Relaxed structures: I4/mcm Ta2Si(211) on Pm-3m YPd3(111)

3 cells of Ta2Si(211) on 4 of YPd3(111), with [1-31] along [1-21]; the film is strained by +1.6% and −4.1% in the plane and +0.9% along its normal. The learned potential PET-MAD placed the film on the substrate, for up to three pairs of terminations. DFT then relaxed up to 6 Å on each side of the interface, with the rest of the substrate held and the rest of the film rigid, and the same atoms of each slab alone.

The interface (60 Pd, 30 Si, 60 Ta and 20 Y atoms), relaxed in r2SCAN+rVV10:
170
Lattice="0 10.0012 0 -11.5484 0 0 0 0 35.84" pbc="T T F"
Y -5.773 3.341 6.678
Y 0.001 3.341 6.678
Y -8.661 8.342 6.678
Y -2.886 8.342 6.678
Pd -10.108 0.837 6.787
Pd -7.223 0.841 6.787
Pd -4.334 0.837 6.787
Pd -1.449 0.841 6.787
Pd -8.663 3.338 6.787
Pd -2.888 3.338 6.787
Pd -10.11 5.841 6.787
Pd -7.221 5.838 6.787
Pd -4.336 5.841 6.787
Pd -1.446 5.838 6.787
Pd -5.776 8.339 6.787
Pd -0.001 8.339 6.787
Y -5.779 0.002 9.087
Y -0.005 0.002 9.087
Pd -10.118 2.51 9.068
Pd -7.208 2.512 9.067
Pd -4.343 2.51 9.068
Pd -1.433 2.512 9.067
Y -8.666 5.003 9.087
Pd -5.778 4.99 9.068
Y -2.892 5.003 9.087
Pd -0.003 4.99 9.068
Pd -10.095 7.513 9.067
Pd -7.231 7.51 9.068
Pd -4.321 7.513 9.067
Pd -1.456 7.51 9.068
Pd -8.665 9.991 9.068
Pd -2.891 9.991 9.068
Y -8.661 1.667 11.424
Pd -5.774 1.667 11.424
Y -2.887 1.667 11.424
Pd 0 1.667 11.424
Pd -10.105 4.167 11.424
Pd -7.218 4.167 11.424
Pd -4.331 4.167 11.424
Pd -1.443 4.167 11.424
Pd -8.661 6.668 11.424
Y -5.774 6.668 11.424
Pd -2.887 6.668 11.424
Y 0 6.668 11.424
Pd -10.105 9.168 11.424
Pd -7.218 9.168 11.424
Pd -4.331 9.168 11.424
Pd -1.443 9.168 11.424
Pd -7.214 0.833 13.743
Pd -1.449 0.819 13.73
Pd -8.678 3.337 13.702
Pd -10.107 0.821 13.754
Pd -4.32 0.848 13.759
Y -5.78 3.325 13.767
Pd -2.915 3.308 13.799
Y -0.01 3.358 13.76
Pd -4.384 5.844 13.807
Pd -1.455 5.836 13.795
Pd -10.164 5.881 13.792
Pd -7.195 5.866 13.763
Y -8.684 8.345 13.799
Pd -5.784 8.301 13.807
Y -2.908 8.33 13.782
Pd -0.022 8.293 13.811
Y -8.669 5.057 15.862
Y -5.708 0.003 15.957
Y -2.981 4.998 15.968
Y -0.08 9.976 15.985
Pd -8.639 0.03 16.149
Pd -2.906 0.228 16.137
Pd -10.107 2.426 16.084
Pd -7.41 2.491 16.065
Pd -1.443 2.483 16.106
Pd -1.417 7.369 16.21
Pd -5.889 4.991 16.307
Pd -4.305 7.474 16.413
Pd -7.192 7.599 16.35
Pd -4.318 2.585 16.46
Pd -0.108 4.902 16.493
Pd -10.112 7.541 16.525
Si -2.474 8.802 17.904
Si -6.226 2.183 18.007
Si -10.102 5.521 18.173
Ta -6.02 6.46 18.441
Ta -2.155 3.087 18.464
Ta -9.824 9.734 18.464
Ta -10.625 2.913 18.577
Ta -0.254 7.618 18.709
Ta -4.098 0.88 18.774
Ta -7.893 4.215 18.777
Ta -2.882 6.32 18.783
Ta -6.772 9.665 18.805
Ta -0.973 0.616 19.146
Ta -4.77 4.002 19.097
Ta -8.612 7.307 19.106
Si -8.391 1.712 19.178
Si -0.669 5.022 19.203
Si -4.538 8.377 19.154
Si -10.416 1.162 20.547
Si -2.705 4.482 20.584
Si -6.556 7.825 20.581
Ta -2.451 8.787 20.638
Ta -6.292 2.126 20.668
Ta -10.151 5.447 20.76
Ta -3.157 1.985 21.138
Ta -0.504 3.157 21.13
Ta -7.005 5.321 21.127
Ta -4.357 6.525 21.138
Ta -10.853 8.646 21.126
Ta -8.217 9.857 21.159
Ta -8.927 2.991 21.543
Ta -1.228 6.342 21.536
Ta -5.083 9.675 21.543
Si -0.955 0.641 21.746
Si -4.804 3.993 21.738
Si -8.651 7.324 21.74
Si -2.98 0.074 22.976
Si -6.829 3.413 22.977
Si -10.682 6.755 22.995
Ta -10.391 1.111 23.167
Ta -2.689 4.438 23.181
Ta -6.54 7.77 23.183
Ta -7.27 0.938 23.562
Ta -4.631 2.088 23.591
Ta -11.119 4.271 23.562
Ta -8.48 5.422 23.591
Ta -3.42 7.605 23.562
Ta -0.781 8.756 23.591
Ta -1.565 1.954 23.983
Ta -5.415 5.288 23.983
Ta -9.264 8.621 23.983
Si -8.911 2.947 24.192
Si -1.212 6.281 24.192
Si -5.062 9.615 24.192
Si -10.964 2.392 25.391
Si -3.265 5.725 25.391
Si -7.115 9.059 25.391
Ta -2.973 0.048 25.665
Ta -6.823 3.382 25.665
Ta -10.672 6.715 25.665
Ta -8.754 1.068 26.047
Ta -3.708 3.189 25.981
Ta -1.055 4.402 26.047
Ta -7.557 6.523 25.981
Ta -4.904 7.736 26.047
Ta -11.406 9.856 25.981
Ta -5.62 0.944 26.43
Ta -9.47 4.278 26.43
Ta -1.771 7.611 26.43
Si -1.502 1.91 26.575
Si -5.352 5.244 26.575
Si -9.201 8.577 26.575
Si -3.55 1.368 28.025
Ta -10.931 2.401 28.003
Si -7.399 4.702 28.025
Ta -3.232 5.735 28.003
Si -11.249 8.036 28.025
Ta -7.081 9.069 28.003
Ta -1.286 0.085 28.361
Ta -7.8 2.162 28.363
Ta -5.136 3.419 28.361
Ta -0.101 5.495 28.363
Ta -8.985 6.753 28.361
Ta -3.951 8.829 28.363
Ta -2.013 3.318 28.642
Ta -5.862 6.652 28.642
Ta -9.712 9.986 28.642
Si -5.636 0.891 29.191
Si -9.486 4.225 29.191
Si -1.787 7.559 29.191

The strained slab of I4/mcm Ta2Si(211) alone (30 Si and 60 Ta atoms), relaxed in r2SCAN+rVV10:
90
Lattice="0 10.0012 0 -11.5484 0 0 0 0 25.6" pbc="T T F"
Si -6.253 2.225 7.204
Si -10.103 5.559 7.204
Si -2.404 8.893 7.203
Ta -2.231 3.111 7.726
Ta -6.081 6.445 7.726
Ta -9.93 9.779 7.726
Ta -4.118 0.925 8.009
Ta -10.584 3.036 8.011
Ta -7.967 4.259 8.009
Ta -2.885 6.37 8.011
Ta -0.268 7.593 8.009
Ta -6.735 9.704 8.011
Si -8.371 1.703 8.272
Si -0.672 5.037 8.272
Si -4.521 8.371 8.272
Ta -0.979 0.689 8.357
Ta -4.829 4.023 8.357
Ta -8.678 7.356 8.357
Si -10.425 1.193 9.783
Si -2.726 4.526 9.783
Si -6.576 7.86 9.783
Ta -6.335 2.139 9.93
Ta -10.185 5.473 9.93
Ta -2.486 8.806 9.93
Ta -3.188 2.015 10.359
Ta -0.537 3.226 10.356
Ta -7.037 5.349 10.359
Ta -4.387 6.56 10.356
Ta -10.887 8.683 10.359
Ta -8.236 9.894 10.356
Ta -8.941 3.02 10.727
Ta -1.242 6.354 10.727
Ta -5.092 9.688 10.727
Si -0.979 0.689 10.97
Si -4.829 4.022 10.97
Si -8.678 7.356 10.97
Si -3.007 0.107 12.206
Si -6.856 3.441 12.206
Si -10.706 6.774 12.206
Ta -10.408 1.135 12.392
Ta -2.709 4.469 12.392
Ta -6.558 7.803 12.392
Ta -7.293 0.966 12.779
Ta -4.654 2.116 12.809
Ta -11.142 4.299 12.779
Ta -8.504 5.45 12.809
Ta -3.443 7.633 12.779
Ta -0.805 8.784 12.809
Ta -1.589 1.982 13.2
Ta -5.438 5.315 13.2
Ta -9.287 8.649 13.2
Si -8.934 2.975 13.409
Si -1.236 6.309 13.409
Si -5.085 9.643 13.409
Si -10.987 2.42 14.608
Si -3.288 5.753 14.608
Si -7.138 9.087 14.608
Ta -2.996 0.076 14.883
Ta -6.846 3.409 14.883
Ta -10.695 6.743 14.883
Ta -3.731 3.217 15.199
Ta -7.58 6.55 15.199
Ta -11.43 9.884 15.199
Ta -8.777 1.096 15.264
Ta -1.078 4.43 15.264
Ta -4.927 7.763 15.264
Ta -5.643 0.972 15.647
Ta -9.493 4.305 15.647
Ta -1.794 7.639 15.647
Si -1.525 1.938 15.793
Si -5.375 5.271 15.793
Si -9.224 8.605 15.793
Si -3.573 1.396 17.242
Ta -10.954 2.429 17.22
Si -7.422 4.73 17.242
Ta -3.255 5.763 17.22
Si -11.272 8.063 17.242
Ta -7.105 9.096 17.22
Ta -1.309 0.113 17.578
Ta -7.823 2.189 17.58
Ta -5.159 3.447 17.578
Ta -0.124 5.523 17.58
Ta -9.008 6.78 17.578
Ta -3.974 8.857 17.58
Ta -9.735 0.012 17.86
Ta -2.036 3.346 17.86
Ta -5.885 6.68 17.86
Si -5.66 0.919 18.408
Si -9.509 4.253 18.408
Si -1.81 7.587 18.408
